Relaxed point defects in SnC2O4 (C2/c)

Each is one defect in a periodic cell, named by the atoms that it adds and removes. Nearby atoms may have rearranged, and its site needn't be the most stable one. Unless it was free, the lattice is the bulk crystal's, which may come from another functional.

One Sn vacancy (C16O32Sn7, charge -2), loosely relaxed in r2SCAN+rVV10:
55
Lattice="-4.7084 -5.4226 6.6722 4.7084 -5.4226 -6.6722 10.2605 0 0.0788" pbc="T T T"
O 11.504 -5.54 -5.618
O 5.844 -5.569 -4.35
C 5.701 -6.505 -3.578
O 8.388 -3.738 -3.592
O 3.304 -6.298 -3.46
C 10.788 -3.746 -3.508
C 9.416 -4.356 -3.158
O 6.678 -7.216 -3.087
C 4.296 -6.955 -3.094
O 11.817 -4.264 -2.993
O 9.392 -5.397 -2.474
O 4.269 -7.976 -2.325
O 4.169 -2.551 -2.243
Sn 1.479 -6.144 -1.943
Sn 6.287 -8.836 -1.676
Sn 6.318 -3.405 -1.57
O 8.443 -7.993 -1.004
O 3.385 -5.343 -0.927
O 8.347 -2.58 -0.929
O 0.805 -9.694 -0.287
O 0.92 -4.429 -0.344
O 6.011 -7.125 -0.243
C 8.406 -7.063 -0.175
C 3.296 -4.357 -0.159
O 5.945 -1.783 -0.175
C 8.329 -1.546 -0.175
C 3.203 -9.768 -0.111
C 1.825 -9.175 0.243
C 1.895 -3.82 0.17
O 9.33 -0.899 0.182
O 4.225 -9.149 0.336
C 7.022 -6.543 0.252
O 9.408 -6.482 0.344
C 6.929 -1.074 0.304
O 4.285 -3.78 0.376
O 1.833 -2.817 0.925
O 1.819 -8.176 1.003
O 6.977 -5.574 1.045
Sn 3.942 -7.437 1.714
Sn -1.166 -4.796 1.663
Sn 3.94 -1.976 1.716
O 0.941 -5.587 2.35
O 6.076 -8.156 2.422
O 6.058 -2.789 2.509
O 3.617 -3.792 3.043
O -1.497 -6.466 3.071
C 0.888 -6.547 3.154
C 6.009 -3.808 3.244
C -0.498 -7.051 3.593
C 4.615 -4.365 3.567
O 1.898 -7.13 3.651
O 6.991 -4.416 3.747
O 4.538 -5.366 4.319
Sn 6.451 -6.155 5.336
O -1.472 -5.373 5.858

One Sn vacancy (C16O32Sn7, charge -4, atomic moments summing to 1.3 μB), loosely relaxed in r2SCAN+rVV10:
55
Lattice="-4.7084 -5.4226 6.6722 4.7084 -5.4226 -6.6722 10.2605 0 0.0788" pbc="T T T"
O 11.55 -5.436 -5.734
O 5.799 -5.45 -4.233
O 8.36 -3.678 -3.572
O 3.285 -6.407 -3.489
C 5.695 -6.442 -3.524
C 10.753 -3.74 -3.486
C 4.305 -7.015 -3.132
C 9.369 -4.291 -3.086
O 6.708 -7.093 -3.024
O 11.776 -4.279 -2.992
O 4.327 -8.091 -2.439
O 9.314 -5.264 -2.318
O 4.111 -2.59 -2.285
Sn 6.439 -8.851 -1.811
Sn 1.445 -6.084 -1.775
Sn 6.162 -3.441 -1.437
O 8.498 -8.032 -0.965
O 3.355 -5.402 -0.925
O 8.28 -2.704 -0.805
O 0.843 -9.702 -0.291
O 6.055 -7.129 -0.29
O 0.893 -4.495 -0.261
C 3.247 -9.704 -0.172
C 8.441 -7.086 -0.154
O 5.914 -1.667 -0.244
C 3.233 -4.366 -0.134
C 8.319 -1.615 -0.13
C 1.857 -9.167 0.225
C 7.05 -6.536 0.205
C 1.947 -3.876 0.225
C 6.933 -1.019 0.247
O 9.345 -1.016 0.221
O 4.247 -9.091 0.332
O 4.32 -3.759 0.304
O 9.428 -6.522 0.402
O 1.83 -8.186 1.015
O 7.001 -5.532 0.956
O 1.837 -2.863 1.021
Sn 3.938 -7.397 1.722
Sn -1.157 -4.738 1.651
Sn 3.945 -2.094 1.708
O 6.06 -8.165 2.416
O 0.923 -5.552 2.435
O 6.06 -2.839 2.401
O -1.515 -6.503 3.011
O 3.586 -3.762 3.114
C 0.866 -6.544 3.201
C 5.959 -3.864 3.184
C 4.678 -4.367 3.54
C -0.532 -7.073 3.569
O 1.857 -7.141 3.698
O 7.02 -4.479 3.658
O 4.565 -5.418 4.314
Sn 6.492 -6.08 5.157
O -1.395 -5.24 5.715

One Sn vacancy (C16O32Sn7, charge -1, atomic moments summing to 0.8 μB), loosely relaxed in r2SCAN+rVV10:
55
Lattice="-4.7084 -5.4226 6.6722 4.7084 -5.4226 -6.6722 10.2605 0 0.0788" pbc="T T T"
O 11.484 -5.593 -5.507
O 5.865 -5.628 -4.461
C 5.722 -6.531 -3.654
O 8.438 -3.789 -3.602
O 3.324 -6.261 -3.478
C 10.837 -3.701 -3.523
O 6.683 -7.25 -3.156
C 9.49 -4.385 -3.214
C 4.303 -6.941 -3.107
O 11.881 -4.192 -3.006
O 9.517 -5.482 -2.607
O 4.274 -7.929 -2.314
O 4.177 -2.527 -2.185
Sn 1.534 -6.067 -2.022
Sn 6.306 -8.837 -1.67
Sn 6.297 -3.392 -1.569
O 8.432 -7.972 -1.059
O 3.419 -5.35 -0.951
O 8.336 -2.535 -0.937
O 0.946 -4.427 -0.402
O 0.747 -9.63 -0.274
O 6.01 -7.136 -0.243
C 8.406 -7.057 -0.209
C 3.322 -4.375 -0.17
C 8.318 -1.532 -0.159
C 3.14 -9.79 -0.062
O 5.935 -1.815 -0.098
C 1.919 -3.823 0.123
O 9.306 -0.861 0.198
O 4.183 -9.185 0.341
C 1.781 -9.136 0.257
C 7.024 -6.555 0.25
O 9.415 -6.48 0.299
O 4.306 -3.813 0.39
C 6.905 -1.095 0.381
O 1.853 -2.801 0.853
O 1.802 -8.128 0.999
O 6.982 -5.6 1.059
Sn 3.936 -7.441 1.714
Sn -1.168 -4.829 1.664
Sn 3.937 -2.018 1.72
O 0.937 -5.615 2.335
O 6.09 -8.099 2.431
O 6.027 -2.752 2.595
O 3.593 -3.823 3.027
O -1.501 -6.463 3.115
C 0.887 -6.558 3.158
C 5.981 -3.797 3.296
C -0.497 -7.044 3.628
C 4.586 -4.38 3.575
O 1.898 -7.143 3.653
O 6.964 -4.399 3.802
O 4.506 -5.373 4.335
Sn 6.404 -6.091 5.4
O -1.576 -5.449 5.978

One O vacancy (C16O31Sn8, charge -2), loosely relaxed in r2SCAN+rVV10:
55
Lattice="-4.7084 -5.4226 6.6722 4.7084 -5.4226 -6.6722 10.2605 0 0.0788" pbc="T T T"
O 11.848 -5.294 -5.918
Sn 4.048 -4.604 -5.284
O 5.783 -5.714 -4.385
O 3.286 -6.378 -3.635
C 5.656 -6.603 -3.503
O 8.283 -3.787 -3.532
C 10.701 -3.709 -3.533
C 4.233 -7.003 -3.084
C 9.345 -4.336 -3.129
O 11.741 -4.312 -3.072
O 6.619 -7.206 -2.962
O 9.375 -5.37 -2.402
O 4.111 -7.92 -2.231
O 4.102 -2.502 -2.231
Sn 11.573 -6.077 -1.817
Sn 6.222 -3.389 -1.503
Sn 5.971 -8.984 -1.354
O 3.36 -5.125 -1.126
O 8.41 -2.732 -0.768
O 8.327 -8.256 -0.615
O 5.947 -7.02 -0.258
O 0.884 -4.466 -0.293
O 6.054 -1.562 -0.253
C 3.261 -9.778 -0.171
C 3.265 -4.252 -0.239
O 0.94 -9.833 -0.138
C 8.442 -1.666 -0.104
C 8.328 -7.158 -0.026
C 6.974 -6.481 0.231
C 1.859 -3.858 0.239
C 7.105 -0.967 0.168
O 4.452 -9.254 0.272
C 2.128 -9.219 0.336
O 4.241 -3.643 0.301
O 9.365 -6.544 0.393
O 9.49 -1.135 0.369
O 6.985 -5.401 0.884
O 1.771 -2.971 1.119
Sn 3.373 -7.682 1.418
Sn 9.096 -4.752 1.667
Sn 3.798 -1.998 1.844
O 0.925 -5.642 2.296
O 6 -8.115 2.441
O 6.003 -2.757 2.458
O -1.533 -6.447 3.031
C 0.848 -6.555 3.147
O 3.612 -3.779 3.115
C 6 -3.759 3.219
C -0.545 -7.019 3.585
C 4.629 -4.326 3.649
O 1.841 -7.162 3.656
O 7.036 -4.335 3.658
O 4.601 -5.261 4.468
Sn -3.379 -6.033 5.101
O -1.377 -5.333 5.624

One O vacancy (C16O31Sn8, charge -4), loosely relaxed in r2SCAN+rVV10:
55
Lattice="-4.7084 -5.4226 6.6722 4.7084 -5.4226 -6.6722 10.2605 0 0.0788" pbc="T T T"
O 11.753 -5.401 -5.814
Sn 4.009 -4.582 -5.243
O 5.738 -5.551 -4.201
O 3.272 -6.417 -3.617
O 8.329 -3.812 -3.587
C 5.633 -6.571 -3.453
C 10.743 -3.713 -3.526
C 4.233 -7.054 -3.113
C 9.384 -4.336 -3.141
O 11.78 -4.325 -3.07
O 6.606 -7.208 -2.979
O 4.131 -8.065 -2.353
O 9.405 -5.354 -2.394
O 4.123 -2.702 -2.367
Sn 1.331 -6.026 -1.813
Sn 6.134 -3.368 -1.707
Sn 5.964 -9.019 -1.371
O 3.38 -5.149 -1.1
O 8.496 -2.61 -0.91
O 8.401 -8.17 -0.732
O 0.908 -4.371 -0.379
O 5.97 -7.068 -0.294
O 6.048 -1.595 -0.323
C 3.271 -4.241 -0.224
C 8.449 -1.624 -0.156
O 0.954 -9.859 -0.051
C 3.264 -9.737 -0.126
C 8.358 -7.13 -0.045
C 1.911 -3.807 0.182
C 7.072 -1.011 0.165
O 4.449 -9.195 0.257
C 6.971 -6.525 0.263
C 2.125 -9.182 0.37
O 9.375 -6.527 0.427
O 4.28 -3.688 0.356
O 9.466 -1.073 0.388
O 6.923 -5.521 1.005
O 1.807 -2.879 1.045
Sn 3.25 -7.607 1.505
Sn -1.115 -4.795 1.774
Sn 3.83 -2.034 1.761
O 6.055 -8.121 2.45
O 0.869 -5.509 2.372
O 6.003 -2.754 2.496
C 0.737 -6.594 3.119
O -1.599 -6.411 3.131
O 3.596 -3.779 3.077
C 5.979 -3.743 3.274
O 1.841 -7.303 3.451
C -0.492 -7.061 3.522
C 4.603 -4.333 3.631
O 7.004 -4.273 3.791
O 4.555 -5.281 4.43
Sn -3.296 -6.062 5.104
O -1.382 -5.34 5.714

One O vacancy (C16O31Sn8, charge -1, atomic moments summing to 0.6 μB), loosely relaxed in r2SCAN+rVV10:
55
Lattice="-4.7084 -5.4226 6.6722 4.7084 -5.4226 -6.6722 10.2605 0 0.0788" pbc="T T T"
O 11.845 -5.324 -5.86
Sn 3.899 -4.65 -5.208
O 5.76 -5.675 -4.38
O 3.273 -6.358 -3.646
O 8.256 -3.879 -3.565
C 5.644 -6.57 -3.512
C 10.665 -3.735 -3.518
C 4.228 -6.984 -3.093
C 9.324 -4.396 -3.125
O 11.72 -4.3 -3.059
O 6.614 -7.177 -2.976
O 9.367 -5.421 -2.394
O 4.108 -7.89 -2.239
O 4.093 -2.486 -2.205
Sn 11.569 -6.067 -1.782
Sn 6.081 -8.921 -1.456
Sn 6.182 -3.392 -1.474
O 3.354 -5.121 -1.116
O 8.416 -2.718 -0.791
O 8.329 -8.229 -0.679
O 5.954 -7.023 -0.26
O 0.878 -4.46 -0.288
C 3.324 -9.771 -0.229
C 3.257 -4.255 -0.223
O 6.047 -1.561 -0.241
O 1.007 -9.812 -0.112
C 8.341 -7.143 -0.057
C 8.444 -1.66 -0.12
O 4.437 -9.232 0.233
C 6.983 -6.476 0.224
C 7.098 -0.982 0.187
C 2.126 -9.237 0.345
C 1.854 -3.858 0.253
O 4.235 -3.653 0.323
O 9.491 -1.108 0.345
O 9.38 -6.553 0.377
O 7.002 -5.405 0.886
O 1.765 -2.979 1.139
Sn 3.502 -7.67 1.556
Sn 9.13 -4.754 1.665
Sn 3.797 -2.017 1.845
O 0.94 -5.7 2.263
O 5.925 -8.135 2.454
O 5.996 -2.735 2.477
O -1.531 -6.44 3.041
C 0.85 -6.599 3.125
O 3.609 -3.774 3.149
C 6.002 -3.742 3.227
O 1.838 -7.221 3.629
C -0.547 -7.023 3.591
C 4.639 -4.316 3.66
O 7.039 -4.318 3.671
O 4.631 -5.261 4.474
Sn -3.409 -6.039 5.046
O -1.345 -5.258 5.548

One O vacancy (C16O31Sn8, charge -3, atomic moments summing to 0.7 μB), loosely relaxed in r2SCAN+rVV10:
55
Lattice="-4.7084 -5.4226 6.6722 4.7084 -5.4226 -6.6722 10.2605 0 0.0788" pbc="T T T"
O 11.848 -5.3 -5.934
Sn 4.054 -4.601 -5.299
O 5.771 -5.717 -4.38
O 3.276 -6.395 -3.619
C 5.648 -6.615 -3.504
O 8.309 -3.827 -3.544
C 10.73 -3.724 -3.507
C 4.226 -7.016 -3.075
C 9.372 -4.368 -3.147
O 11.767 -4.348 -3.064
O 6.612 -7.222 -2.977
O 9.409 -5.435 -2.462
O 4.104 -7.929 -2.218
O 4.124 -2.531 -2.218
Sn 1.343 -6.1 -1.875
Sn 6.157 -3.354 -1.632
Sn 5.936 -9.004 -1.32
O 3.373 -5.158 -1.098
O 8.464 -2.667 -0.873
O 8.299 -8.265 -0.616
O 5.928 -7.036 -0.251
O 0.886 -4.437 -0.346
O 6.078 -1.547 -0.317
C 3.268 -4.271 -0.224
C 8.47 -1.641 -0.163
O 0.952 -9.8 -0.119
C 3.269 -9.738 -0.109
C 8.3 -7.172 -0.011
C 7.123 -0.962 0.123
C 1.857 -3.847 0.209
O 4.456 -9.233 0.332
C 6.945 -6.502 0.275
O 4.238 -3.674 0.335
C 2.129 -9.179 0.378
O 9.34 -6.565 0.401
O 9.504 -1.107 0.353
O 6.947 -5.463 0.977
O 1.759 -2.95 1.079
Sn 3.306 -7.619 1.514
Sn -1.113 -4.805 1.686
Sn 3.773 -1.997 1.811
O 0.896 -5.647 2.229
O 6.036 -8.103 2.512
O 5.982 -2.701 2.49
C 0.772 -6.612 3.086
O -1.564 -6.369 3.136
O 3.604 -3.765 3.093
C 5.991 -3.711 3.243
O 1.838 -7.3 3.481
C -0.497 -7.003 3.58
C 4.622 -4.309 3.632
O 7.031 -4.251 3.711
O 4.598 -5.257 4.432
Sn -3.289 -6.012 5.081
O -1.362 -5.302 5.691

One interstitial Sn atom (C16O32Sn9, charge +2), loosely relaxed in r2SCAN+rVV10:
57
Lattice="-4.7084 -5.4226 6.6722 4.7084 -5.4226 -6.6722 10.2605 0 0.0788" pbc="T T T"
O 11.786 -5.571 -5.82
O 5.537 -5.572 -4.131
O 8.25 -3.742 -3.585
C 5.553 -6.63 -3.463
Sn 3.514 -4.456 -3.488
C 10.625 -3.917 -3.512
O 3.151 -6.619 -3.399
O 6.589 -7.236 -3.061
C 9.23 -4.37 -3.092
C 4.198 -7.238 -3.042
O 11.567 -4.619 -3.002
O 4.203 -8.3 -2.369
O 9.157 -5.317 -2.272
O 4.193 -2.321 -2.168
Sn 6.35 -3.45 -1.662
Sn 6.267 -8.868 -1.609
Sn 11.114 -6.217 -1.415
O 3.277 -5.066 -1.255
O 8.426 -7.76 -1.078
O 8.418 -2.866 -0.905
O 1.05 -10.021 -0.279
O 0.83 -4.394 -0.257
C 3.24 -4.252 -0.277
C 3.386 -9.792 -0.167
O 5.949 -7.063 -0.245
C 8.324 -6.845 -0.226
O 6.029 -1.822 -0.206
C 8.423 -1.81 -0.225
O 9.469 -1.195 0.141
Sn 9.107 -9.879 0.245
C 1.992 -9.327 0.243
C 6.933 -6.409 0.227
C 1.855 -3.803 0.216
C 7.063 -1.21 0.19
O 4.366 -9.167 0.328
O 9.331 -6.299 0.331
O 4.247 -3.758 0.286
O 1.851 -8.34 0.981
O 6.882 -5.458 1.038
O 1.822 -2.853 1.023
Sn 3.955 -7.419 1.704
Sn 9.076 -4.555 1.744
Sn 3.947 -2.03 1.705
O 6.061 -8.353 2.421
O 1.02 -5.452 2.372
O 6.072 -2.856 2.392
O -1.427 -6.288 3.095
O 3.648 -3.75 3.14
C 0.972 -6.404 3.181
C 6.04 -3.807 3.197
O 1.958 -7.064 3.642
C -0.416 -6.835 3.647
O 7.066 -4.405 3.658
C 4.655 -4.246 3.701
O 4.619 -5.055 4.682
Sn -3.206 -6.221 4.831
O -1.251 -5.321 5.691

One interstitial Sn atom (C16O32Sn9, charge +4), loosely relaxed in r2SCAN+rVV10:
57
Lattice="-4.7084 -5.4226 6.6722 4.7084 -5.4226 -6.6722 10.2605 0 0.0788" pbc="T T T"
O 11.731 -5.877 -5.12
Sn 3.801 -4.629 -5.109
O 5.723 -5.543 -4.298
O 8.483 -3.723 -3.579
C 5.68 -6.498 -3.482
O 3.333 -6.304 -3.488
C 10.887 -3.657 -3.519
C 9.522 -4.352 -3.321
O 11.916 -4.263 -3.056
O 6.676 -7.133 -3.034
C 4.312 -6.993 -2.997
Sn 11.537 -6.344 -2.913
O 9.56 -5.564 -2.909
O 4.199 -7.969 -2.253
O 4.244 -2.429 -2.159
Sn 6.347 -8.891 -1.619
Sn 6.32 -3.382 -1.583
O 8.462 -7.949 -0.955
O 8.391 -2.424 -1.008
O 0.903 -9.788 -0.321
O 5.974 -7.144 -0.184
C 8.336 -6.987 -0.194
Sn 1.11 -6.335 -0.224
O 3.089 -5.562 -0.229
C 3.311 -9.836 -0.08
O 0.737 -4.252 -0.109
C 8.377 -1.538 -0.134
O 6.011 -1.776 0.035
C 1.923 -9.206 0.099
C 3.13 -4.343 0.163
C 6.96 -6.508 0.28
O 9.307 -6.306 0.323
C 1.769 -3.635 0.33
O 9.404 -0.907 0.287
O 4.304 -9.212 0.396
O 4.171 -3.714 0.42
C 7.018 -1.227 0.528
O 1.883 -8.051 0.672
O 1.74 -2.505 0.849
O 6.905 -5.56 1.105
Sn 3.776 -1.834 1.711
Sn 4.173 -7.294 1.76
Sn 8.808 -4.636 1.943
O 0.907 -5.878 1.957
O 6.217 -7.978 2.579
O 6.035 -2.617 2.84
C 0.91 -6.656 2.979
O 3.607 -3.762 3.106
O -1.48 -6.338 3.216
C 5.989 -3.783 3.387
O 1.918 -7.205 3.467
C -0.452 -6.966 3.639
C 4.596 -4.402 3.573
O 7.009 -4.383 3.784
O 4.578 -5.48 4.207
Sn -3.534 -6.309 5.046
O -1.389 -5.495 5.961

One interstitial Sn atom (C16O32Sn9, charge -2), loosely relaxed in r2SCAN+rVV10:
57
Lattice="-4.7084 -5.4226 6.6722 4.7084 -5.4226 -6.6722 10.2605 0 0.0788" pbc="T T T"
O 11.731 -5.579 -5.59
Sn 3.608 -4.729 -4.997
O 5.685 -5.563 -4.248
O 3.266 -6.546 -3.646
O 8.486 -3.947 -3.643
C 5.644 -6.574 -3.506
C 10.87 -3.983 -3.54
C 4.273 -7.128 -3.144
C 9.492 -4.488 -3.081
O 6.655 -7.168 -3.021
O 11.89 -4.507 -3.031
O 4.069 -2.75 -2.616
O 4.231 -8.132 -2.386
O 9.448 -5.398 -2.238
Sn 6.061 -3.271 -1.839
Sn 6.344 -8.948 -1.707
Sn 1.368 -6.117 -1.559
O 8.451 -2.497 -1.09
O 3.404 -5.288 -1.039
O 8.424 -7.932 -0.919
O 0.95 -4.285 -0.385
C 3.321 -4.186 -0.328
O 6 -1.602 -0.262
O 0.87 -9.957 -0.212
C 3.237 -9.95 -0.201
O 5.909 -7.229 -0.242
C 8.41 -1.602 -0.234
C 8.299 -6.989 -0.104
C 2.069 -3.63 0.002
O 4.424 -3.568 0.085
O 4.309 -9.376 0.215
C 7.041 -1.076 0.234
C 1.919 -9.407 0.267
C 6.866 -6.579 0.293
O 9.423 -1.042 0.311
O 9.239 -6.348 0.447
O 1.982 -2.449 0.597
O 1.935 -8.501 1.136
O 6.7 -5.675 1.14
Sn 4.004 -1.936 1.446
Sn 2.042 -5.644 1.451
Sn 4.199 -7.74 1.641
Sn 8.674 -4.671 1.957
O 6.203 -8.507 2.246
O 6.064 -2.807 2.421
O 0.538 -4.995 2.884
O 3.583 -3.799 2.897
O -1.802 -6.43 3.097
C 5.954 -3.762 3.219
C -0.642 -6.964 3.516
C 0.513 -6.255 3.461
C 4.57 -4.332 3.517
O 1.728 -6.8 3.695
O 6.939 -4.341 3.788
O 4.483 -5.282 4.321
Sn 6.683 -6.28 5.105
O -1.47 -5.562 5.762

One interstitial Sn atom (C16O32Sn9, charge +3, atomic moments summing to 0.8 μB), loosely relaxed in r2SCAN+rVV10:
57
Lattice="-4.7084 -5.4226 6.6722 4.7084 -5.4226 -6.6722 10.2605 0 0.0788" pbc="T T T"
O 11.901 -5.283 -6.234
O 5.421 -5.283 -3.696
Sn 3.393 -4.437 -3.57
O 8.22 -3.783 -3.563
O 3.069 -6.577 -3.462
C 10.582 -3.917 -3.48
C 5.459 -6.472 -3.245
C 9.197 -4.407 -3.065
C 4.101 -7.172 -3.015
O 6.502 -7.098 -2.958
O 11.534 -4.608 -2.963
O 4.226 -2.627 -2.492
O 4.087 -8.271 -2.419
O 9.134 -5.356 -2.241
Sn 6.147 -8.935 -1.641
Sn 6.467 -3.511 -1.617
Sn 11.1 -6.233 -1.395
O 3.279 -4.974 -1.364
O 8.391 -8.053 -0.765
O 8.53 -2.844 -0.841
C 3.253 -4.196 -0.352
O 1.081 -10.025 -0.309
O 6.113 -1.672 -0.31
C 3.416 -9.834 -0.193
O 5.929 -7.096 -0.218
O 0.85 -4.461 -0.194
C 8.515 -1.746 -0.244
C 8.308 -6.981 -0.079
C 7.156 -1.049 -0.017
C 2.032 -9.338 0.213
C 6.918 -6.449 0.249
C 1.877 -3.843 0.245
O 4.258 -3.666 0.178
O 9.547 -1.154 0.207
Sn 9.22 -9.861 0.312
O 4.392 -9.21 0.309
O 9.327 -6.389 0.375
O 1.886 -8.348 0.941
O 6.885 -5.43 0.972
O 1.85 -2.933 1.097
Sn 3.952 -7.423 1.707
Sn 9.081 -4.538 1.746
Sn 3.951 -2.039 1.707
O 6.052 -2.935 2.312
O 1.019 -5.43 2.431
O 6.019 -8.349 2.466
O -1.421 -6.384 3.045
C 0.988 -6.448 3.157
C 6.026 -3.846 3.163
O 3.645 -3.667 3.238
C -0.401 -6.978 3.494
O 1.979 -7.095 3.619
O 7.052 -4.467 3.598
C 4.651 -4.197 3.766
Sn -3.193 -6.237 4.799
O 4.624 -4.975 4.778
O -1.23 -5.362 5.658

One interstitial Sn atom (C16O32Sn9, charge +1, atomic moments summing to 0.6 μB), loosely relaxed in r2SCAN+rVV10:
57
Lattice="-4.7084 -5.4226 6.6722 4.7084 -5.4226 -6.6722 10.2605 0 0.0788" pbc="T T T"
O 11.677 -5.644 -5.743
O 5.64 -5.639 -4.191
Sn 3.718 -4.44 -3.576
O 8.338 -3.719 -3.582
C 5.636 -6.677 -3.495
C 10.722 -3.881 -3.538
O 3.248 -6.575 -3.382
O 6.667 -7.291 -3.091
C 9.33 -4.339 -3.095
C 4.276 -7.237 -3.045
O 11.684 -4.564 -3.036
O 4.267 -8.299 -2.378
O 9.258 -5.287 -2.283
O 4.166 -2.234 -2.101
Sn 6.258 -3.456 -1.658
Sn 6.368 -8.877 -1.617
Sn 11.218 -6.193 -1.435
O 8.455 -7.657 -1.159
O 3.211 -5.284 -1.01
O 8.351 -2.869 -0.889
C 8.346 -6.793 -0.264
O 0.803 -4.332 -0.295
O 0.928 -9.976 -0.232
C 3.283 -9.762 -0.164
O 5.991 -7.092 -0.234
C 3.193 -4.348 -0.165
O 5.947 -1.873 -0.176
C 8.339 -1.812 -0.215
O 9.364 -1.15 0.13
C 6.961 -6.41 0.237
C 1.826 -3.78 0.226
C 6.976 -1.258 0.232
Sn 8.898 -9.859 0.316
C 1.892 -9.297 0.272
O 4.277 -9.146 0.323
O 9.35 -6.258 0.321
O 4.218 -3.803 0.334
O 1.776 -8.318 1.031
O 1.798 -2.808 1.007
O 6.883 -5.483 1.075
Sn 3.954 -7.424 1.706
Sn 9.08 -4.561 1.744
Sn 3.95 -2.032 1.712
O 1.021 -5.477 2.332
O 6.132 -8.328 2.371
O 6.101 -2.808 2.4
O -1.443 -6.252 3.1
O 3.682 -3.799 3.092
C 0.946 -6.406 3.167
C 6.074 -3.78 3.183
O 1.917 -7.09 3.633
C 4.709 -4.346 3.586
C -0.436 -6.79 3.678
O 7.1 -4.334 3.695
O 4.691 -5.278 4.435
Sn -3.316 -6.18 4.848
O -1.352 -5.292 5.7

One interstitial Sn atom (C16O32Sn9, charge -1, atomic moments summing to 0.7 μB), loosely relaxed in r2SCAN+rVV10:
57
Lattice="-4.7084 -5.4226 6.6722 4.7084 -5.4226 -6.6722 10.2605 0 0.0788" pbc="T T T"
O 11.731 -5.58 -5.599
Sn 3.597 -4.745 -4.994
O 5.688 -5.566 -4.27
O 3.269 -6.556 -3.651
C 10.866 -3.987 -3.553
O 8.475 -3.915 -3.629
C 5.652 -6.564 -3.518
C 4.277 -7.13 -3.145
C 9.48 -4.465 -3.074
O 6.667 -7.146 -3.033
O 11.884 -4.519 -3.045
O 4.036 -2.768 -2.558
O 4.242 -8.124 -2.38
O 9.432 -5.362 -2.217
Sn 6.391 -8.895 -1.686
Sn 6.086 -3.342 -1.725
Sn 1.33 -6.117 -1.576
O 8.432 -2.522 -1.077
O 3.391 -5.296 -1.007
O 8.438 -7.92 -0.915
O 0.967 -4.27 -0.377
C 3.326 -4.168 -0.339
O 6.003 -1.613 -0.267
O 0.865 -9.942 -0.203
C 3.244 -9.925 -0.229
O 5.924 -7.219 -0.239
C 8.403 -1.617 -0.23
C 8.314 -6.983 -0.09
C 2.079 -3.586 -0.023
O 4.436 -3.557 0.069
O 4.311 -9.355 0.189
C 7.041 -1.083 0.235
C 1.914 -9.391 0.267
C 6.882 -6.574 0.305
O 9.422 -1.047 0.295
O 9.252 -6.349 0.472
O 1.998 -2.392 0.539
O 1.939 -8.489 1.132
O 6.712 -5.671 1.152
Sn 2.106 -5.597 1.392
Sn 4.032 -1.911 1.451
Sn 4.206 -7.729 1.633
Sn 8.649 -4.668 1.957
O 6.205 -8.526 2.221
O 6.083 -2.844 2.379
O 0.519 -5.105 2.865
O 3.589 -3.774 2.894
O -1.785 -6.493 3.095
C 5.965 -3.778 3.2
C 0.528 -6.322 3.439
C 4.565 -4.302 3.536
C -0.689 -7.032 3.552
O 1.683 -6.876 3.7
O 6.941 -4.379 3.759
O 4.457 -5.215 4.378
Sn 6.594 -6.287 5.175
O -1.48 -5.513 5.708

One interstitial Sn atom (C16O32Sn9, charge -3, atomic moments summing to 2 μB), loosely relaxed in r2SCAN+rVV10:
57
Lattice="-4.7084 -5.4226 6.6722 4.7084 -5.4226 -6.6722 10.2605 0 0.0788" pbc="T T T"
O 11.695 -5.704 -5.512
Sn 3.635 -4.946 -5.005
O 5.611 -5.601 -4.281
O 8.566 -3.864 -3.576
C 5.532 -6.605 -3.465
O 3.19 -6.503 -3.522
C 10.951 -3.787 -3.538
C 9.613 -4.451 -3.202
O 11.994 -4.324 -3.053
O 6.617 -7.199 -3.03
C 4.279 -7.106 -3.043
O 9.656 -5.559 -2.615
O 4.083 -2.498 -2.363
O 4.176 -8.088 -2.214
Sn 1.513 -6.132 -1.845
Sn 6.101 -3.296 -1.779
Sn 6.217 -8.749 -1.413
O 3.413 -5.204 -0.953
O 8.358 -2.637 -1.026
O 8.232 -7.611 -0.933
O 0.929 -4.289 -0.499
C 7.996 -6.537 -0.25
O 1.095 -10.042 -0.182
O 5.956 -1.695 -0.226
C 8.357 -1.729 -0.174
C 3.458 -9.901 -0.124
O 5.722 -6.992 -0.091
C 3.279 -4.272 -0.114
O 9.008 -5.754 0.121
C 1.856 -3.779 0.176
C 2.182 -9.515 0.318
C 6.733 -6.243 0.296
C 6.988 -1.184 0.291
O 4.498 -9.264 0.361
O 9.392 -1.224 0.367
O 4.223 -3.692 0.476
Sn 0.173 -7.496 0.761
O 1.731 -2.871 1.042
O 2.1 -8.527 1.191
O 6.627 -5.313 1.203
Sn 4.091 -7.49 1.714
Sn 8.687 -4.508 1.867
O 0.944 -5.727 1.964
Sn 3.645 -1.977 1.982
O 6.242 -8.207 2.389
O 5.952 -2.646 2.747
C 0.796 -6.579 2.993
O -1.599 -6.29 3.032
O 3.579 -3.823 3.197
C -0.485 -6.991 3.387
C 5.953 -3.715 3.388
O 1.869 -7.117 3.565
C 4.61 -4.385 3.701
O 7.016 -4.288 3.807
O 4.618 -5.404 4.407
Sn -3.105 -6.192 4.939
O -1.146 -5.405 5.648
